Relaxed surfaces of GaSe2Cu (P2/m)

Miller indices refer to the conventional cell with roughly a = 6.8 Å, b = 3.9 Å, c = 6.5 Å, beta = 90.5°. A slab's termination, or an adsorbate's site, needn't be the most stable one. Unless it was free, the lattice is the bulk crystal's, which may come from another functional.

A (001) slab (4 Cu, 4 Ga and 8 Se atoms), relaxed in r2SCAN+rVV10:
16
Lattice="3.8818 0 0 0 6.7557 0 0 0 24.4765" pbc="T T F"
Se 1.941 6.511 7.063
Se 0 3.259 7.392
Ga 0 0.929 7.996
Cu 1.941 4.404 8.317
Cu 1.941 6.657 9.624
Ga 0 3.378 9.916
Se 0 1.046 10.523
Se 1.941 4.553 10.857
Se 1.941 1.893 13.619
Se 0 5.4 13.953
Ga 0 3.068 14.561
Cu 1.941 6.545 14.853
Cu 1.941 2.042 16.16
Ga 0 5.517 16.481
Se 0 3.188 17.085
Se 1.941 6.691 17.413
